Relaxed structures from a DFT study of interstitial O near the interface of amorphous HfO2 on amorphous InGaZn4O7

They can include metastable forms and reference structures, such as a clean host or a free molecule. Learned potentials proposed many of the starting structures, and made any amorphous part.

A periodic cell (Ga11Hf40In11O158Zn44), relaxed in r2SCAN:
264
Lattice="11 0 0 0 11 0 0 0 26.5684" pbc="T T T"
O 4.384 8.597 0.139
O 10.947 7.101 0.551
O 2.941 6.458 0.673
In 1.49 2.494 0.835
O 6.778 8.949 0.907
O 9.721 9.481 0.87
Zn 7.354 7.093 1.112
Zn 0.157 10.77 1.051
O 6.193 5.531 1.306
Zn 5.933 1.766 1.403
O 1.285 4.449 1.469
Zn 2.86 8.346 1.463
O 1.869 9.949 1.46
O 5.186 10.957 1.519
In 7.997 10.49 1.581
O 10.884 1.55 2.017
Zn 4.449 6.004 1.951
Zn 3.34 0.036 2.131
Zn 10.184 7.923 2.172
O 7.827 1.42 2.313
O 2.656 1.839 2.451
Zn 5.548 9.123 2.507
O 5.45 3.21 2.564
O 8.944 4.11 2.635
Zn 6.968 4.344 2.665
Ga 9.328 2.344 2.76
O 8.446 7.241 2.772
O 4.25 7.782 2.861
Zn 1.51 5.161 3.202
O 3.49 5.386 3.574
O 0.15 6.501 3.629
O 7.069 9.932 3.568
Zn 1.016 1.822 3.7
In 3.777 3.188 3.707
O 10.28 9.168 3.897
O 4.022 10.572 3.986
In 9.094 5.689 4.089
Zn 5.823 0.229 4.361
O 1.761 3.499 4.415
Zn 8.236 8.671 4.436
O 9.99 1.871 4.5
O 2.214 8.36 4.524
O 7.15 4.861 4.583
Ga 3.627 7.018 4.583
Ga 0.435 7.952 4.743
Zn 10.162 10.935 4.708
O 5.068 2.047 5.013
O 1.3 0.288 5.073
Ga 2.768 10.025 5.139
Zn 6.423 3.34 5.433
O 8.332 7.183 5.649
O 5.085 7.361 5.663
O 10.1 4.948 5.834
Zn 1.087 4.665 5.873
Zn 6.586 6.141 6.034
Zn 9.604 3.056 6.092
O 2.414 6.097 6.135
O 8.931 10.392 6.103
O 6.044 10.822 6.358
Ga 1.23 1.339 6.624
O 0.149 7.944 6.558
Zn 4.723 1.281 6.748
O 7.813 2.409 6.708
Zn 5.386 8.954 6.722
O 5.446 4.508 6.817
Ga 7.712 0.492 6.934
O 0.503 2.982 6.898
O 3.311 9.472 6.853
Zn 3.784 5.307 7.288
In 9.543 6.564 7.297
O 2.9 1.107 7.381
Zn 10.233 9.569 7.36
Zn 2.052 7.699 7.482
O 0.16 0.292 7.706
O 7.734 5.494 7.927
O 6.386 8.332 8.301
In 6.654 3.65 8.377
Ga 2.708 10.448 8.45
O 5.297 2.026 8.454
O 3.592 6.91 8.606
O 7.742 0.29 8.747
Zn 0.752 3.893 8.677
O 2.722 4.131 8.709
O 10.779 5.571 8.706
O 9.432 8.395 8.735
O 1.512 9.081 8.851
Zn 3.384 2.355 9.176
Ga 0.297 0.948 9.433
In 6.851 6.498 9.511
Zn 4.667 8.328 9.465
O 4.243 10.23 9.575
Zn 5.725 0.634 9.722
O 2.102 0.784 9.825
O 10.781 2.636 9.799
In 7.742 9.387 9.775
O 5.469 4.925 9.979
In 3.438 5.556 10.207
In 10.964 8.968 10.303
Zn 8.317 1.368 10.408
O 7.407 3.122 10.384
Ga 10.338 5.891 10.437
O 10.138 10.925 10.373
O 8.486 6.125 10.843
O 6.244 8.045 10.803
O 4.234 1.994 10.973
O 6.949 0.019 11.11
O 0.503 7.138 11.079
Zn 5.601 3.387 11.339
O 2.422 4.25 11.538
O 3.758 7.226 11.509
O 8.984 8.908 11.496
In 3.341 10.891 11.494
Zn 8.448 4.268 11.605
O 10.432 4.561 11.734
Zn 10.849 2.662 11.757
O 1.576 9.801 11.947
Zn 2.054 7.886 12.118
Zn 9.432 10.675 12.231
O 9.124 1.654 12.283
Zn 2.874 2.495 12.423
Ga 5.222 7.961 12.407
Zn 8.315 7.396 12.482
O 2.169 5.203 12.637
O 4.752 9.726 12.583
Zn 6.384 10.818 12.941
O 1.052 1.827 12.984
O 5.122 4.035 13.154
Zn 0.296 5.613 13.207
O 3.787 0.918 13.427
O 6.527 7.047 13.357
O 8.17 4.142 13.537
Zn 1.053 10.87 13.684
O 6.56 1.643 13.806
Ga 8.291 2.314 13.844
O 1.366 7.303 13.809
Zn 6.489 5.117 13.919
O 9.575 6.68 13.864
O 10.179 10.05 13.896
Zn 3.568 4.966 13.977
O 7.11 9.613 14.307
O 2.954 3.12 14.395
Zn 10.698 8.221 14.355
Zn 4.091 10.239 14.592
Hf 4.83 2.204 14.733
O 10.843 4.265 14.712
O 4.471 8.179 14.729
O 2.19 9.819 14.948
Hf 1.092 2.708 14.991
O 9.286 1.564 15.192
Hf 9.223 5.294 15.392
Hf 2.54 7.767 15.434
Hf 8.702 10.369 15.375
Hf 6.465 7.875 15.502
O 0.906 0.902 15.646
O 2.989 5.792 15.601
O 7.213 5.921 15.58
O 4.751 0.673 16.036
O 5.035 3.788 16.044
O 8.454 8.349 16.075
O 8.15 3.792 16.244
O 0.602 8.021 16.182
O 7.502 0.497 16.554
O 10.177 10.046 16.654
O 1.809 3.317 16.812
Hf 1.261 10.305 16.887
O 5.355 6.56 17.038
O 5.854 9.107 17.004
Hf 8.713 2.093 17.23
O 9.786 6.056 17.153
O 2.862 8.778 17.234
Hf 3.33 4.643 17.252
Hf 6.557 4.732 17.385
Hf 10.043 8.068 17.47
Hf 5.833 0.069 17.698
O 1.926 0.704 18.107
O 10.222 3.538 18.064
Hf 4.451 7.924 18.199
O 10.127 1.057 18.314
O 7.217 2.859 18.339
O 2.981 6.251 18.439
Hf 0.878 2.309 18.516
O 4.88 4.249 18.538
O 7.65 5.804 18.749
O 0.263 9.413 18.669
O 8.69 8.665 18.916
O 7.474 0.274 19.02
O 4.731 9.864 18.993
O 5.064 1.476 19.222
O 2.305 3.813 19.212
Hf 9.533 5.109 19.208
O 0.283 6.855 19.362
Hf 9.346 10.597 19.574
O 5.598 7.409 19.852
Hf 4.168 3.212 20.129
Hf 1.808 5.669 20.156
Hf 7.191 1.974 20.325
Hf 7.627 7.683 20.312
O 8.627 3.628 20.389
Hf 1.032 8.759 20.388
O 0.615 1.994 20.521
O 2.37 10.301 20.573
Hf 4.33 10.951 20.579
O 10.918 4.662 20.75
O 2.692 7.558 20.742
O 8.967 1.114 20.852
O 8.951 6.397 20.949
O 5.883 3.398 21.124
O 10.854 10.334 21.069
O 3.316 1.654 21.206
O 3.546 4.961 21.236
O 8.332 9.504 21.292
O 6.142 0.506 21.441
Hf 9.996 2.733 21.579
Hf 4.669 7.359 21.697
Hf 1.558 0.708 21.853
O 4.685 9.429 21.915
O 10.937 7.963 22.069
O 6.688 7.976 22.175
O 1.375 5.889 22.352
Hf 10.183 5.891 22.501
O 5.745 5.866 22.647
O 7.841 2.517 22.679
Hf 6.578 10.027 22.725
O 1.695 3.196 22.937
Hf 9.875 9.849 22.863
O 10.814 1.134 22.956
Hf 6.527 4.05 22.987
O 1.601 9.706 23.016
O 10.277 3.927 23.216
Hf 2.914 4.619 23.175
O 3.57 7.261 23.395
Hf 1.543 7.689 23.448
O 8.261 5.467 23.456
O 4.609 3.454 23.633
O 8.269 10.865 23.572
O 2.36 0.957 23.79
O 8.833 8.236 23.779
Hf 7.092 7.061 24.107
O 5.715 0.573 24.237
Hf 0.512 2.444 24.498
O 10.954 6.709 24.478
O 6.058 8.876 24.516
Hf 7.746 1.49 24.66
O 10.755 9.675 24.758
Hf 4.055 1.85 24.853
Zn 9.122 4.127 24.918
O 2.449 5.646 24.877
O 7.168 3.557 24.984
Hf 1.828 10.404 25.016
O 9.528 2.075 25.127
O 5.585 6.093 25.262
O 2.128 8.384 25.282
Hf 3.894 7.135 25.491
O 2.386 2.905 25.558
Hf 9.846 8.081 25.644
O 10.968 4.092 25.741
O 3.654 0.004 25.78
O 8.185 6.98 25.911
O 0.812 0.871 26.051
Hf 5.553 10.161 26.072
O 7.272 0.386 26.328
Zn 5.893 4.377 26.274
O 5.088 2.584 26.38
Hf 1.079 5.623 26.411

A periodic cell (Ga11Hf40In11O158Zn44), relaxed in r2SCAN:
264
Lattice="11 0 0 0 11 0 0 0 26.5684" pbc="T T T"
O 4.37 8.597 0.124
O 2.93 6.454 0.65
O 10.935 7.094 0.551
In 1.478 2.499 0.818
O 6.76 8.957 0.905
O 9.706 9.48 0.885
Zn 0.143 10.774 1.046
Zn 7.329 7.099 1.113
O 6.171 5.533 1.312
Zn 5.912 1.771 1.388
Zn 2.84 8.351 1.433
O 1.273 4.455 1.456
O 1.844 9.949 1.498
O 5.16 10.962 1.515
In 7.979 10.5 1.576
Zn 4.423 6.015 1.945
O 10.87 1.559 2.014
Zn 3.319 0.045 2.136
Zn 10.175 7.922 2.172
O 7.812 1.423 2.324
O 2.637 1.854 2.449
Zn 5.525 9.139 2.502
O 5.441 3.201 2.578
O 8.927 4.115 2.646
Zn 6.95 4.35 2.668
Ga 9.315 2.349 2.761
O 8.431 7.244 2.773
O 4.229 7.793 2.853
Zn 1.486 5.161 3.196
O 3.468 5.403 3.585
O 0.136 6.507 3.634
O 7.047 9.94 3.571
Zn 1.002 1.836 3.698
In 3.758 3.2 3.708
O 10.264 9.172 3.907
O 4.01 10.584 3.993
In 9.08 5.693 4.096
Zn 5.81 0.255 4.357
O 1.743 3.514 4.43
Zn 8.217 8.661 4.409
O 9.985 1.885 4.504
O 2.203 8.36 4.547
O 7.129 4.877 4.589
Ga 3.626 7.038 4.58
Ga 0.421 7.957 4.75
Zn 10.152 10.945 4.698
O 5.042 2.064 5.027
O 1.287 0.302 5.081
Ga 2.754 10.035 5.144
Zn 6.392 3.362 5.433
O 8.32 7.192 5.653
O 5.08 7.391 5.665
O 10.094 4.959 5.844
Zn 1.085 4.675 5.908
Zn 6.568 6.156 6.042
Zn 9.602 3.069 6.098
O 8.927 10.43 6.107
O 2.413 6.106 6.199
O 6.042 10.857 6.362
Ga 1.215 1.35 6.636
O 0.135 7.949 6.566
O 7.801 2.439 6.708
Zn 5.415 8.998 6.676
Zn 4.704 1.305 6.769
O 5.422 4.542 6.829
Ga 7.71 0.525 6.939
O 0.495 2.993 6.942
O 3.307 9.48 6.856
In 9.528 6.564 7.304
Zn 10.211 9.579 7.339
O 2.883 1.125 7.394
Zn 3.753 5.292 7.364
Zn 2.052 7.712 7.489
O 0.184 0.272 7.73
O 7.706 5.515 7.944
O 6.427 8.358 8.281
In 6.647 3.658 8.367
Ga 2.696 10.476 8.44
O 5.282 2.058 8.46
O 10.739 5.539 8.728
O 3.576 6.936 8.723
O 9.424 8.397 8.718
O 7.775 0.322 8.751
Zn 0.71 3.846 8.767
O 2.698 4.169 8.794
O 1.539 9.078 8.874
Zn 3.379 2.389 9.277
Zn 4.704 8.396 9.329
Ga 0.29 0.931 9.46
In 6.809 6.474 9.543
O 4.263 10.267 9.521
Zn 5.757 0.708 9.776
O 10.634 2.575 9.823
In 7.718 9.397 9.757
O 2.1 0.814 9.857
O 5.414 4.9 9.997
In 3.411 5.567 10.298
In 10.936 8.93 10.262
Zn 8.408 1.423 10.365
O 7.412 3.137 10.371
Ga 10.294 5.882 10.449
O 10.176 10.87 10.411
O 6.06 7.978 10.782
O 8.445 6.118 10.863
O 4.348 1.88 10.989
O 7.013 0.012 11.121
O 0.494 7.125 11.075
Zn 5.633 3.352 11.341
O 1.898 3.493 11.383
O 8.918 8.869 11.466
In 3.41 10.865 11.451
Zn 8.424 4.255 11.643
Zn 10.934 2.673 11.821
O 10.392 4.576 11.77
O 2.19 4.842 11.929
O 1.654 9.761 11.904
O 3.731 6.846 12.059
Zn 2.074 7.892 12.079
Zn 9.324 10.654 12.213
O 9.144 1.664 12.271
Zn 2.826 2.299 12.544
Zn 8.294 7.384 12.509
Ga 5.197 7.925 12.477
O 4.771 9.702 12.531
Zn 6.383 10.794 12.946
O 5.125 4.036 13.1
Zn 0.31 5.65 13.145
O 0.938 1.673 13.252
O 6.527 7.045 13.415
O 3.792 0.88 13.475
O 8.154 4.129 13.573
Zn 3.481 5.094 13.581
Zn 1.004 10.739 13.561
O 1.364 7.243 13.738
O 6.553 1.64 13.786
Ga 8.296 2.29 13.831
O 10.16 9.989 13.84
O 9.56 6.673 13.855
Zn 6.449 5.087 14.006
O 2.956 3.212 14.328
O 7.153 9.616 14.316
Zn 10.691 8.181 14.39
Hf 4.855 2.275 14.705
O 10.927 4.326 14.686
Zn 4.059 10.3 14.691
O 4.473 8.336 14.769
O 2.063 9.949 15.015
Hf 1.115 2.768 15.06
O 9.277 1.512 15.17
O 3.115 5.858 15.349
Hf 9.242 5.295 15.385
Hf 2.533 7.798 15.393
Hf 8.753 10.341 15.398
Hf 6.501 7.894 15.521
O 7.248 5.933 15.624
O 4.784 0.751 16.048
O 5.173 3.848 15.954
O 0.623 7.805 16.142
O 8.48 8.343 16.109
O 8.213 3.776 16.235
O 0.776 1.28 16.272
O 7.576 0.437 16.622
O 10.32 9.964 16.57
O 1.975 3.5 16.802
O 5.296 6.539 17.002
O 5.888 9.1 17.037
Hf 1.33 10.382 17.018
Hf 3.477 4.816 17.087
Hf 8.792 2.077 17.224
O 9.771 6.024 17.163
O 2.879 8.81 17.184
Hf 6.623 4.697 17.396
Hf 10.132 8.027 17.49
Hf 5.858 0.088 17.716
O 10.265 3.501 18.056
Hf 4.455 7.948 18.187
O 2.125 0.662 18.301
O 10.124 0.978 18.346
O 7.263 2.826 18.315
Hf 0.981 2.283 18.371
O 2.97 6.282 18.366
O 4.895 4.242 18.466
O 0.388 9.364 18.641
O 7.655 5.806 18.753
O 8.763 8.653 18.932
O 4.706 9.888 18.971
O 7.428 0.239 19.093
O 5.09 1.493 19.224
Hf 9.556 5.099 19.192
O 2.274 3.786 19.266
O 0.248 6.818 19.305
Hf 9.307 10.606 19.615
O 5.6 7.416 19.829
Hf 4.149 3.217 20.067
Hf 1.798 5.639 20.118
Hf 7.635 7.674 20.295
O 0.61 1.971 20.447
Hf 7.175 1.983 20.354
O 8.639 3.619 20.375
Hf 1.046 8.755 20.418
O 2.38 10.274 20.646
Hf 4.326 10.963 20.573
O 10.921 4.666 20.739
O 2.691 7.54 20.703
O 8.948 1.119 20.887
O 8.943 6.379 20.941
O 5.862 3.43 21.095
O 10.839 10.318 21.057
O 3.32 1.668 21.183
O 3.541 4.974 21.217
O 8.31 9.497 21.309
O 6.117 0.515 21.466
Hf 10.044 2.728 21.521
Hf 4.659 7.344 21.68
Hf 1.551 0.744 21.817
O 4.701 9.415 21.881
O 10.924 7.932 22.06
O 6.689 7.945 22.162
O 1.368 5.876 22.335
Hf 10.164 5.876 22.491
O 7.761 2.499 22.674
O 5.707 5.866 22.664
Hf 6.582 10.003 22.706
O 10.807 1.131 22.936
O 1.661 3.161 22.886
Hf 9.886 9.842 22.875
Hf 6.484 4.043 22.983
O 1.513 9.681 23.027
Hf 2.881 4.588 23.142
O 10.256 3.909 23.19
O 3.561 7.317 23.384
O 8.243 5.459 23.453
Hf 1.526 7.661 23.457
O 4.576 3.437 23.618
O 8.263 10.853 23.572
O 2.363 0.935 23.767
O 8.831 8.225 23.779
Hf 7.082 7.055 24.104
O 5.692 0.571 24.253
Hf 0.477 2.444 24.481
O 10.936 6.698 24.484
O 6.054 8.877 24.505
Hf 7.72 1.486 24.635
Hf 4.032 1.838 24.847
O 2.432 5.659 24.834
O 10.714 9.695 24.793
Zn 9.092 4.122 24.9
O 7.138 3.554 24.984
Hf 1.798 10.401 24.999
O 9.505 2.076 25.109
O 5.574 6.095 25.267
O 2.096 8.383 25.291
O 2.351 2.916 25.521
Hf 3.886 7.139 25.469
O 10.943 4.098 25.723
Hf 9.828 8.077 25.651
O 3.624 0 25.784
O 8.165 6.984 25.916
O 0.798 0.877 26.045
Hf 5.535 10.167 26.061
O 7.245 0.403 26.332
Zn 5.87 4.377 26.275
O 5.037 2.597 26.386
Hf 1.065 5.624 26.387

A periodic cell (Ga11Hf40In11O158Zn44), relaxed in r2SCAN:
264
Lattice="11 0 0 0 11 0 0 0 26.5684" pbc="T T T"
O 4.392 8.591 0.13
O 10.944 7.105 0.558
O 2.942 6.458 0.663
In 1.459 2.519 0.834
O 6.769 8.954 0.917
O 9.709 9.485 0.879
Zn 0.132 10.787 1.048
Zn 7.337 7.098 1.112
O 6.171 5.541 1.307
Zn 5.905 1.776 1.427
Zn 2.853 8.356 1.439
O 1.868 9.966 1.379
O 1.272 4.473 1.476
O 5.17 10.963 1.515
In 7.983 10.498 1.593
O 10.85 1.567 2.016
Zn 4.428 6.01 1.964
Zn 3.317 0.054 2.114
Zn 10.161 7.924 2.177
O 7.799 1.435 2.308
O 2.621 1.852 2.452
Zn 5.524 9.133 2.504
O 5.403 3.233 2.564
O 8.904 4.129 2.648
Zn 6.928 4.358 2.68
Ga 9.295 2.365 2.763
O 8.418 7.257 2.777
O 4.218 7.798 2.86
Zn 1.473 5.184 3.212
O 3.454 5.408 3.587
O 0.112 6.521 3.641
O 7.032 9.953 3.572
Zn 0.981 1.842 3.699
In 3.735 3.205 3.715
O 10.244 9.192 3.903
O 3.971 10.595 3.981
In 9.049 5.71 4.104
Zn 5.773 0.234 4.374
O 1.72 3.519 4.422
Zn 8.197 8.694 4.44
O 9.954 1.899 4.504
O 2.175 8.382 4.529
O 7.101 4.887 4.595
Ga 3.589 7.043 4.588
Zn 10.121 10.963 4.704
Ga 0.396 7.975 4.755
O 5.029 2.067 5.015
O 1.255 0.314 5.075
Ga 2.723 10.051 5.144
Zn 6.374 3.367 5.449
O 8.282 7.21 5.654
O 5.037 7.393 5.677
Zn 1.043 4.689 5.883
O 10.051 4.974 5.851
Zn 6.531 6.166 6.05
Zn 9.559 3.079 6.101
O 8.87 10.433 6.088
O 2.366 6.118 6.156
O 5.986 10.844 6.37
Ga 1.182 1.368 6.627
O 0.099 7.979 6.568
O 7.764 2.44 6.715
Zn 4.671 1.313 6.752
O 5.381 4.534 6.826
Zn 5.314 8.978 6.762
Ga 7.654 0.524 6.937
O 0.46 3.014 6.917
O 3.251 9.502 6.864
Zn 3.735 5.347 7.333
In 9.478 6.595 7.306
Zn 10.159 9.606 7.334
O 2.851 1.139 7.38
Zn 2.004 7.73 7.491
O 0.118 0.309 7.707
O 7.658 5.541 7.942
O 6.304 8.362 8.341
In 6.591 3.69 8.394
O 5.235 2.067 8.457
Ga 2.658 10.481 8.464
O 3.537 6.949 8.626
O 7.686 0.318 8.748
Zn 0.688 3.944 8.7
O 10.726 5.633 8.725
O 9.346 8.437 8.71
O 2.657 4.175 8.795
O 1.478 9.097 8.883
Zn 3.326 2.387 9.19
Ga 0.259 0.984 9.432
In 6.75 6.529 9.537
Zn 4.584 8.356 9.55
O 4.201 10.27 9.583
Zn 5.69 0.678 9.71
O 2.06 0.818 9.822
O 10.727 2.666 9.799
In 7.641 9.414 9.791
O 5.383 4.95 9.996
In 10.853 8.998 10.234
In 3.324 5.624 10.255
Zn 8.288 1.387 10.423
O 7.352 3.136 10.389
Ga 10.236 5.945 10.445
O 10.094 10.959 10.363
O 8.39 6.161 10.849
O 6.162 8.071 10.854
O 4.18 2.019 10.983
O 6.895 0.064 11.108
O 0.342 7.231 11.14
Zn 5.542 3.425 11.348
O 3.683 7.313 11.532
O 8.903 8.956 11.486
In 3.349 10.938 11.507
Zn 8.353 4.293 11.616
O 10.297 4.595 11.714
O 1.769 4.921 11.665
Zn 10.822 2.725 11.755
O 1.568 9.896 11.972
Zn 1.967 7.994 12.076
O 3.132 4.498 12.155
Zn 9.45 10.683 12.238
O 9.131 1.65 12.291
Zn 2.886 2.516 12.466
Zn 8.292 7.431 12.492
Ga 5.156 7.968 12.501
O 4.75 9.766 12.621
Zn 6.426 10.785 12.949
O 1.071 1.922 12.958
Zn 0.367 5.584 13.096
O 5.281 3.896 13.26
O 6.521 7.012 13.361
O 3.802 0.959 13.451
O 8.225 4.12 13.57
O 1.436 7.16 13.736
Zn 1.061 10.889 13.695
O 6.633 1.552 13.893
Ga 8.328 2.292 13.868
Zn 6.558 5.109 13.947
O 9.565 6.685 13.855
O 10.205 10.006 13.879
Zn 3.69 4.916 14.004
Zn 10.755 8.165 14.305
O 7.162 9.559 14.297
O 2.98 3.127 14.49
O 10.937 4.311 14.649
Zn 4.101 10.24 14.583
Hf 4.885 2.18 14.746
O 4.505 8.121 14.658
O 2.221 9.742 14.901
Hf 1.118 2.704 15.005
O 9.36 1.563 15.212
Hf 9.279 5.277 15.361
Hf 2.57 7.714 15.392
Hf 8.745 10.33 15.379
Hf 6.507 7.851 15.501
O 0.994 0.848 15.569
O 3.048 5.745 15.57
O 7.268 5.915 15.602
O 4.776 0.626 16.043
O 5.071 3.759 16.081
O 0.632 7.939 16.123
O 8.479 8.346 16.111
O 8.196 3.783 16.249
O 7.553 0.459 16.563
O 10.258 10.005 16.618
O 1.786 3.307 16.842
Hf 1.322 10.269 16.859
O 5.379 6.537 17.029
O 5.864 9.078 16.991
O 9.82 6.027 17.143
Hf 8.743 2.078 17.231
O 2.897 8.732 17.188
Hf 3.355 4.6 17.25
Hf 6.59 4.714 17.388
Hf 10.099 8.035 17.461
Hf 5.86 0.037 17.695
O 1.941 0.687 18.076
O 10.24 3.506 18.082
Hf 4.47 7.891 18.191
O 10.149 1.019 18.306
O 7.238 2.836 18.337
O 2.991 6.218 18.412
Hf 0.891 2.281 18.535
O 4.901 4.242 18.553
O 0.34 9.368 18.637
O 7.679 5.796 18.754
O 8.751 8.64 18.921
O 7.485 0.245 19.033
O 4.735 9.843 18.977
O 5.08 1.459 19.218
O 2.33 3.783 19.224
Hf 9.562 5.099 19.206
O 0.291 6.819 19.349
Hf 9.356 10.581 19.58
O 5.623 7.394 19.844
Hf 4.189 3.192 20.134
Hf 1.827 5.645 20.15
Hf 7.207 1.961 20.325
Hf 7.654 7.665 20.305
O 8.645 3.617 20.39
Hf 1.057 8.741 20.381
O 0.631 1.969 20.531
O 2.387 10.283 20.577
Hf 4.348 10.932 20.571
O 2.718 7.539 20.709
O 10.941 4.642 20.752
O 8.983 1.101 20.851
O 8.972 6.38 20.955
O 5.902 3.381 21.13
O 10.872 10.312 21.059
O 3.336 1.63 21.215
O 3.565 4.953 21.234
O 8.348 9.491 21.291
O 6.156 0.493 21.439
Hf 10.009 2.721 21.583
Hf 4.689 7.341 21.688
Hf 1.577 0.686 21.866
O 4.705 9.411 21.904
O 10.957 7.951 22.07
O 6.707 7.96 22.169
O 1.394 5.885 22.348
Hf 10.202 5.879 22.505
O 5.76 5.853 22.645
O 7.861 2.508 22.68
Hf 6.595 10.013 22.721
O 1.714 3.188 22.935
Hf 9.894 9.838 22.863
O 10.825 1.118 22.955
Hf 6.545 4.038 22.993
O 1.609 9.701 23.033
O 10.297 3.916 23.219
Hf 2.93 4.612 23.174
O 3.583 7.264 23.388
O 8.278 5.456 23.465
Hf 1.555 7.681 23.456
O 4.622 3.446 23.634
O 8.284 10.854 23.567
O 2.351 0.953 23.811
O 8.85 8.225 23.776
Hf 7.106 7.052 24.104
O 5.727 0.566 24.235
Hf 0.53 2.433 24.494
O 10.963 6.701 24.488
O 6.071 8.868 24.511
Hf 7.758 1.476 24.66
O 10.759 9.673 24.769
Hf 4.061 1.848 24.858
Zn 9.137 4.11 24.921
O 2.457 5.646 24.869
O 7.179 3.546 24.988
Hf 1.833 10.397 25.048
O 9.541 2.068 25.123
O 5.596 6.082 25.254
O 2.131 8.37 25.291
Hf 3.908 7.127 25.485
O 2.398 2.903 25.565
O 10.987 4.08 25.749
Hf 9.847 8.081 25.651
O 3.668 0 25.775
O 8.182 6.989 25.917
O 0.811 0.88 26.057
Hf 5.564 10.157 26.066
O 7.287 0.367 26.322
Zn 5.9 4.373 26.276
O 5.099 2.578 26.381
Hf 1.082 5.636 26.405
